Relaxed structures: In0.0625Ga0.9375As0.6875P0.3125/In0.5Al0.4375Ga0.0625As0.9375P0.0625 on GaAs(001)

Each layer is strained to the substrate's lattice, and an alloy is one quasirandom cell.

Bulk In0.5Al0.4375Ga0.0625As0.9375P0.0625, strained in its (001) plane (7 Al, 15 As, 1 Ga, 8 In and 1 P atoms), relaxed in r2SCAN+rVV10:
32
Lattice="7.9917 0 0 0 7.9917 0 0 0 12.124" pbc="T T T"
In 0.039 4.027 0.713
Al 3.96 4.028 0.709
In 0.043 7.959 0.711
In 3.959 7.955 0.705
As 5.885 3.982 2.165
As 5.994 0.014 2.284
As 2.114 4.099 2.286
As 2.005 7.895 2.404
Al 2.034 5.96 3.843
In 5.956 5.956 3.842
In 2.064 2.034 3.879
In 5.916 2.035 3.882
As 0.106 5.876 5.308
As 7.986 2.099 5.424
As 3.884 5.994 5.425
P 3.989 2.001 5.532
Al 3.964 0.019 6.836
Al 3.967 3.981 6.835
Al 0.032 4.024 6.873
In 0.036 7.951 6.878
As 5.985 4.103 8.212
As 2.012 3.999 8.322
As 5.875 7.891 8.321
As 2.122 0.008 8.432
Ga 2.035 2.036 9.798
In 5.959 2.034 9.792
Al 2.035 5.968 9.792
Al 5.952 5.961 9.785
As 7.989 5.993 11.132
As 0.105 1.997 11.246
As 3.993 5.88 11.253
As 3.89 2.101 11.364

A superlattice of the two layers (9 Al, 37 As, 23 Ga, 16 In and 11 P atoms), relaxed in r2SCAN:
96
Lattice="7.9917 0 0 0 7.9917 0 0 0 34.9137" pbc="T T T"
In 0.054 7.952 0.739
Ga 3.932 0.026 0.8
Ga 0.019 4.026 0.773
Ga 3.971 3.964 0.769
As 1.992 3.999 2.21
As 5.995 4.017 2.154
P 2.069 7.985 2.249
As 5.918 7.973 2.207
Ga 1.964 1.951 3.57
Ga 6.031 2.007 3.551
Ga 2.015 6.037 3.599
Ga 5.975 5.987 3.608
As 4.006 1.993 4.92
P 7.983 1.981 4.906
P 3.999 6.001 4.931
P 7.986 6.009 4.901
Ga 3.995 4.041 6.242
Ga 7.99 3.998 6.203
Ga 7.942 7.987 6.248
Ga 4.043 7.949 6.291
As 1.999 4.002 7.616
As 5.99 4.003 7.625
As 1.988 7.984 7.631
P 6.001 7.983 7.636
Ga 2.006 2.004 9.015
Ga 5.978 1.952 8.986
Ga 2.001 5.986 9.028
Ga 5.987 6.037 8.999
As 3.996 1.974 10.44
As 7.983 2.054 10.373
As 7.983 5.935 10.38
As 3.999 6.015 10.444
Ga 4.008 3.993 11.825
Ga 7.978 3.997 11.822
Ga 3.954 0 11.902
In 0.036 7.988 11.935
As 1.996 3.999 13.215
As 5.996 3.993 13.253
P 2.107 7.982 13.363
As 5.885 7.988 13.381
Ga 1.998 1.989 14.629
Ga 6.001 2.029 14.714
Ga 2.034 5.994 14.661
Ga 5.968 5.956 14.719
P 0.021 5.995 15.94
P 0.034 1.995 15.951
P 3.982 5.89 16.043
As 3.964 2.1 16.083
In 0.043 4.001 17.49
Al 3.968 4.058 17.518
In 3.975 7.935 17.532
In 0.032 7.988 17.493
As 5.899 3.996 18.956
As 6.009 0.013 19.094
As 2.109 4.091 19.07
As 1.992 7.908 19.187
Al 2.026 5.963 20.612
In 5.971 5.956 20.64
In 2.066 2.038 20.665
In 5.916 2.048 20.666
As 0.117 5.874 22.093
As 7.988 2.102 22.202
As 3.879 5.996 22.19
P 3.991 2.005 22.31
Al 3.965 0.019 23.6
Al 0.035 4.022 23.648
Al 3.967 3.986 23.602
In 0.038 7.953 23.647
As 5.985 4.104 24.972
As 2.015 4.002 25.084
As 5.875 7.893 25.079
As 2.124 0.009 25.191
Ga 2.037 2.037 26.548
In 5.964 2.034 26.546
Al 2.034 5.969 26.544
Al 5.955 5.964 26.535
As 7.989 5.991 27.878
As 0.11 1.998 27.997
As 3.995 5.881 27.991
As 3.891 2.1 28.106
In 0.038 4.029 29.584
Al 3.965 4.029 29.56
In 0.05 7.955 29.577
In 3.958 7.952 29.561
As 5.877 3.979 31.022
As 5.991 0.017 31.133
As 2.126 4.11 31.134
As 2.013 7.886 31.267
In 2.071 2.043 32.707
In 5.9 2.031 32.736
Al 2.047 5.952 32.707
In 5.938 5.961 32.683
As 0.092 5.871 34.123
As 0 2.109 34.234
As 3.896 5.995 34.294
P 3.971 1.991 34.375
